Computed properties of SrGa2Ge2O8 (P-3)

This crystal was built from SrAl2Ge2O8 (P-3; itself a constructed crystal) by replacing Al by Ga.

How was it computed?
We optimised the atoms and lattice with plane-wave r2SCAN in our DFT code, keeping the symmetry. We then ran the hybrid HSE06 (our DFT code) on the result. For comparison we relaxed it with PBEsol (our DFT code).

Computing times, on virtual CPUs of a shared AMD EPYC server
Method | k-points | One run
r2SCAN (our DFT code) | 6×6×4 | 35 s on 1 CPU
PBEsol (our DFT code) | 6×6×4 | 27 s on 1 CPU
r2SCAN (our DFT code, second run) | 6×6×4 | 27 s on 1 CPU
LC-ωPBE (VASP) | 3×3×2 | not given
HSE06 (our DFT code) | 3×3×2 | 35 s on 1 CPU
HSE06+BSE (VASP) | 6×6×4 | not given
One run is the wall time to compute the 13-atom cell from scratch, at fixed geometry with those k-points, plus any analysis of its bands, orbitals and charges, which differs between methods. The time of a method with +BSE in its name includes its semilocal bands and screening, but not the run whose gap it borrows.

What does the calculation predict?
Band gap (eV): r2SCAN gives 3.70, HSE06 gives 4.90, PBEsol gives 2.96
Formation energy (eV/atom): r2SCAN gives −2.181, PBEsol gives −2.039
Volume per atom (Å³): r2SCAN gives 15.18, PBEsol gives 15.17
Bulk modulus (GPa): PBEsol gives 87

In r2SCAN the gap is indirect; the valence edge is mainly O p. LC-ωPBE typically makes a semiconductor's gap 4.5 eV too wide. The hybrid LC-ωPBE in the program VASP disagrees on the band gap, giving 10.62 eV. Excitons were added by the Bethe-Salpeter equation (HSE06+BSE, in VASP), on PBEsol bands moved rigidly to the gap of HSE06. In tests, such excitons' binding energies lay up to 35% above those of published calculations. The ions are held still. In a polar crystal their screening weakens the real binding, at times severalfold if it is well under 1 eV. The equation's k-mesh and limited bands can put its refractive index 5% off, or 10% near the absorption edge. HSE06's gap is often 1 to 3 eV too narrow in a wide-gap crystal, and about 1 eV in a thin film, which puts the excitons too low by as much, and an index up to 15% too high. In HSE06+BSE, the lowest direct exciton's binding energy is 0.75 eV, the lowest bright exciton's energy is 4.30 eV and the mean refractive index at 589 nm is 1.77. The binding energy counts from the smallest direct gap, and that exciton is bright.

What is known of its stability?
At 0 K, r2SCAN finds a vibration that is very soft or unstable.

Where are the atoms?
The crystal is trigonal (P-3). Its primitive cell in fractional coordinates:
a, b, c = 5.375, 5.375, 7.888 Å; α, β, γ = 90°, 90°, 120°
O 0.3333 0.6667 0.5083
O 0.6667 0.3333 0.4917
O 0.9917 0.3802 0.193
O 0.0083 0.6198 0.807
O 0.6198 0.6115 0.193
O 0.3802 0.3885 0.807
O 0.3885 0.0083 0.193
O 0.6115 0.9917 0.807
Ga 0.3333 0.6667 0.2831
Ga 0.6667 0.3333 0.7169
Ge 0.3333 0.6667 0.7236
Ge 0.6667 0.3333 0.2764
Sr 0 0 0